Relaxed point defects in ScPt5Si (P4/mmm)

Each is one defect in a periodic cell, named by the atoms that it adds and removes. Nearby atoms may have rearranged, and its site needn't be the most stable one. Unless it was free, the lattice is the bulk crystal's, which may come from another functional.

One Sc vacancy (Pt40Sc7Si8), relaxed in r2SCAN:
55
Lattice="0 -7.8966 7.0261 -7.8966 0 7.0261 -15.7931 -15.7931 14.0523" pbc="T T T"
Si -1.97 -1.97 3.5
Pt -1.971 -3.948 4.974
Pt -3.948 -1.971 4.974
Sc -7.897 -7.897 7.026
Sc -3.926 -7.897 7.026
Pt -1.928 -5.969 7.026
Pt -5.923 -5.923 7.026
Sc -7.897 -3.926 7.026
Sc -3.948 -3.948 7.026
Pt -5.969 -1.928 7.026
Pt -7.897 -9.871 9.082
Pt -3.948 -9.868 9.078
Pt -9.871 -7.897 9.082
Pt -5.923 -7.897 9.082
Pt -7.897 -5.923 9.082
Pt -9.868 -3.948 9.078
Si -9.866 -9.866 10.552
Si -5.927 -9.866 10.552
Si -9.866 -5.927 10.552
Pt -9.868 -11.845 12
Pt -5.925 -11.845 12
Pt -11.845 -9.868 12
Pt -7.897 -9.848 12.009
Pt -9.848 -7.897 12.009
Pt -5.945 -7.897 12.009
Pt -11.845 -5.925 12
Pt -7.897 -5.945 12.009
Sc -11.867 -15.793 14.052
Pt -13.865 -13.865 14.052
Pt -9.87 -13.819 14.052
Sc -15.793 -11.867 14.052
Sc -11.845 -11.845 14.052
Pt -13.819 -9.87 14.052
Pt -9.824 -9.824 14.052
Pt -11.845 -17.764 16.104
Pt -15.793 -17.745 16.095
Pt -17.745 -15.793 16.095
Pt -13.842 -15.793 16.095
Pt -15.793 -13.842 16.095
Pt -11.845 -13.822 16.104
Pt -17.764 -11.845 16.104
Pt -13.822 -11.845 16.104
Si -13.824 -17.763 17.553
Si -17.763 -13.824 17.553
Si -13.824 -13.824 17.553
Pt -13.822 -19.742 19.026
Pt -15.793 -17.767 19.022
Pt -17.767 -15.793 19.022
Pt -13.819 -15.793 19.022
Pt -19.742 -13.822 19.026
Pt -15.793 -13.819 19.022
Pt -17.767 -17.767 21.078
Pt -19.741 -21.718 23.131
Pt -21.718 -19.741 23.131
Si -21.72 -21.72 24.604

One Pt vacancy (Pt39Sc8Si8), relaxed in r2SCAN:
55
Lattice="0 -7.8966 7.0261 -7.8966 0 7.0261 -15.7931 -15.7931 14.0523" pbc="T T T"
Si -1.974 -1.974 3.513
Pt -1.965 -3.952 4.977
Pt -3.952 -1.965 4.977
Pt -5.922 -5.922 7.026
Pt -7.893 -9.88 9.076
Pt -3.952 -9.88 9.076
Pt -9.88 -7.893 9.076
Pt -5.922 -7.897 9.065
Pt -7.897 -5.922 9.065
Pt -9.88 -3.952 9.076
Si -9.871 -9.871 10.539
Si -5.922 -9.871 10.539
Si -9.871 -5.922 10.539
Pt -9.88 -11.848 12.003
Pt -5.922 -11.845 12.013
Pt -11.848 -9.88 12.003
Pt -7.893 -9.862 12.003
Pt -9.862 -7.893 12.003
Pt -5.922 -7.884 12.001
Pt -11.845 -5.922 12.013
Pt -7.884 -5.922 12.001
Sc -15.75 -15.75 14.052
Sc -11.888 -15.75 14.052
Pt -9.9 -13.819 14.052
Sc -15.75 -11.888 14.052
Sc -11.888 -11.888 14.052
Sc -7.901 -11.84 14.052
Pt -13.819 -9.9 14.052
Pt -9.871 -9.871 14.052
Sc -11.84 -7.901 14.052
Pt -15.79 -17.758 16.102
Pt -11.848 -17.758 16.102
Pt -17.758 -15.79 16.102
Pt -13.819 -15.781 16.104
Pt -15.781 -13.819 16.104
Pt -11.857 -13.819 16.104
Pt -13.819 -11.857 16.104
Pt -17.758 -11.848 16.102
Si -13.819 -17.767 17.565
Si -17.767 -13.819 17.565
Si -13.819 -13.819 17.559
Pt -13.819 -19.753 19.027
Pt -15.79 -17.776 19.029
Pt -17.776 -15.79 19.029
Pt -13.819 -15.793 19.039
Pt -19.753 -13.819 19.027
Pt -15.793 -13.819 19.039
Pt -17.738 -21.716 21.078
Sc -19.737 -19.737 21.078
Pt -17.767 -17.767 21.078
Pt -21.716 -17.738 21.078
Sc -15.798 -15.798 21.078
Pt -19.741 -21.716 23.118
Pt -21.716 -19.741 23.118
Si -21.716 -21.716 24.598
